Relaxed point defects in SrGeO3 (C2/c)

Each is one defect in a periodic cell, named by the atoms that it adds and removes. Nearby atoms may have rearranged, and its site needn't be the most stable one. Unless it was free, the lattice is the bulk crystal's, which may come from another functional.

One interstitial P atom (Ge36O108PSr36, charge -2, atomic moments summing to 0.5 μB), relaxed in r2SCAN:
181
Lattice="0 -14.5447 0 10.3801 -3.6362 -10.4933 8.4635 -7.2723 10.4943" pbc="T T T"
O 9.358 -15.652 -7.864
Ge 11.007 -14.893 -7.901
O 7.885 -13.086 -7.856
O 10.842 -13.085 -7.879
Ge 9.362 -12.032 -7.867
O 9.365 -8.387 -7.865
Ge 11.013 -7.629 -7.905
O 7.887 -5.82 -7.854
O 10.839 -5.823 -7.881
Ge 9.362 -4.765 -7.867
O 11.617 -15.237 -6.32
O 9.39 -11.344 -6.283
O 11.637 -7.979 -6.332
O 9.396 -4.072 -6.284
O 13.451 -18.861 -6.231
O 7.163 -15.213 -6.214
O 13.418 -11.584 -6.223
O 7.173 -7.951 -6.209
Sr 11.496 -19.993 -5.25
Sr 9.402 -16.397 -5.238
Sr 13.536 -16.334 -5.236
Sr 7.236 -12.68 -5.242
Sr 11.472 -12.727 -5.233
Sr 9.408 -9.128 -5.242
Sr 13.546 -9.051 -5.236
Sr 7.263 -5.409 -5.227
O 9.515 -13.862 -4.264
O 9.536 -6.601 -4.267
O 13.553 -21.388 -4.204
O 7.302 -17.73 -4.204
O 11.314 -17.487 -4.157
O 13.551 -14.101 -4.205
O 5.049 -13.841 -4.167
O 7.302 -10.473 -4.211
O 11.325 -10.209 -4.16
O 5.057 -6.513 -4.159
Ge 15.23 -17.818 -2.654
Ge 2.665 -10.57 -2.663
Ge 15.246 -10.551 -2.664
Ge 8.976 -6.933 -2.655
Ge 2.686 -3.293 -2.657
Ge 13.594 -20.686 -2.626
O 12.107 -19.648 -2.616
O 15.067 -19.627 -2.637
Ge 11.923 -17.843 -2.575
O 13.571 -17.079 -2.605
Ge 7.312 -17.049 -2.613
O 5.835 -15.994 -2.603
O 8.79 -15.993 -2.629
Ge 5.659 -14.188 -2.583
Ge 8.957 -14.187 -2.65
O 7.309 -13.429 -2.617
Ge 13.597 -13.415 -2.619
O 12.117 -12.362 -2.604
O 15.075 -12.355 -2.643
Ge 11.948 -10.555 -2.583
Ge 7.297 -9.777 -2.63
O 13.598 -9.794 -2.631
O 5.821 -8.717 -2.63
O 8.789 -8.738 -2.639
Ge 5.665 -6.911 -2.594
O 7.326 -6.174 -2.619
O 15.873 -17.486 -1.083
O 9.597 -13.828 -1.085
O 3.276 -10.192 -1.089
O 15.875 -10.197 -1.094
O 9.597 -6.573 -1.085
O 3.291 -2.948 -1.073
O 13.628 -21.375 -1.038
O 17.653 -21.134 -0.966
O 7.341 -17.771 -1.048
O 11.338 -17.533 -0.976
O 1.039 -14.111 -1.024
O 13.66 -14.102 -1.038
O 17.679 -13.866 -0.965
O 5.067 -13.835 -0.996
O 7.283 -10.467 -1.048
O 11.403 -10.211 -0.977
O 1.045 -6.831 -1.044
O 5.103 -6.593 -0.981
Sr 17.768 -23.67 0.016
Sr 11.493 -20.059 0.039
Sr 15.687 -19.98 0.009
Sr 9.415 -16.353 0.044
Sr 17.77 -16.394 0.001
Sr 11.5 -12.768 0.047
Sr 3.134 -12.732 0.015
Sr 7.358 -12.674 0.032
Sr 15.71 -12.732 -0.002
Sr 1.071 -9.053 -0.019
Sr 5.202 -9.128 -0.006
Sr 13.626 -9.045 0.008
Sr 3.148 -5.447 -0.014
Sr 7.368 -5.426 -0.007
Sr 1.107 -1.785 0
Sr 5.209 -16.371 0.059
Sr 13.607 -16.333 0.051
Sr 9.436 -9.122 0.068
O 7.313 -15.283 0.852
O 11.675 -15.063 0.936
O 13.74 -18.848 0.989
O 17.802 -18.614 1.043
O 1.17 -11.578 0.975
O 13.804 -11.544 0.969
O 9.259 -11.427 0.996
O 5.151 -11.317 1.044
O 17.804 -11.346 1.044
O 7.448 -7.944 0.972
O 1.19 -4.322 0.978
O 5.216 -4.088 1.034
O 15.559 -22.511 1.086
O 9.271 -18.957 1.102
O 15.57 -15.253 1.09
O 2.997 -15.249 1.105
O 2.97 -7.97 1.085
O 11.504 -7.744 1.057
O 11.551 -19.353 2.632
Ge 13.144 -18.465 2.587
O 10.06 -16.799 2.635
O 12.899 -16.698 2.613
O 5.343 -15.554 2.611
Ge 11.365 -15.482 2.628
Ge 7.159 -14.826 2.569
P 9.442 -13.936 2.627
O 3.696 -13.061 2.643
O 6.654 -13.042 2.616
Ge 5.185 -12.02 2.628
O 11.612 -11.972 2.618
Ge 13.233 -11.211 2.582
O 13.082 -9.404 2.612
Ge 11.507 -8.479 2.634
O 5.247 -8.371 2.622
Ge 6.902 -7.619 2.586
O 3.764 -5.814 2.635
O 6.728 -5.813 2.614
Ge 5.249 -4.761 2.624
Ge 16.171 -22.164 2.665
Ge 9.909 -18.583 2.67
Ge 3.688 -14.885 2.661
Ge 16.176 -14.898 2.669
Ge 9.814 -11.506 2.682
O 10.096 -9.576 2.66
Ge 3.596 -7.62 2.659
O 13.813 -18.869 4.142
O 13.877 -11.568 4.152
O 5.206 -11.318 4.213
O 7.514 -7.967 4.164
O 11.559 -7.74 4.209
O 5.261 -4.086 4.213
O 9.34 -18.914 4.283
O 7.379 -15.341 4.256
O 11.719 -15.065 4.31
O 9.344 -11.43 4.402
Sr 13.657 -23.629 5.24
Sr 11.59 -20.058 5.225
Sr 7.379 -19.999 5.249
Sr 5.321 -16.367 5.187
Sr 13.627 -16.377 5.19
Sr 9.425 -16.335 5.22
Sr 11.592 -12.77 5.204
Sr 7.377 -12.723 5.207
Sr 5.305 -9.123 5.239
Sr 9.462 -9.069 5.205
O 11.694 -17.534 6.226
O 5.404 -13.82 6.238
O 11.741 -10.226 6.247
O 5.416 -6.587 6.215
O 9.453 -21.385 6.298
O 7.188 -17.514 6.344
O 9.454 -14.121 6.284
O 7.183 -10.188 6.359
Ge 9.483 -20.699 7.88
O 8 -19.648 7.909
O 10.961 -19.649 7.879
Ge 7.824 -17.84 7.915
O 9.475 -17.085 7.87
Ge 9.486 -13.417 7.861
O 8.009 -12.361 7.883
O 10.97 -12.373 7.854
Ge 7.846 -10.554 7.909
O 9.498 -9.806 7.869
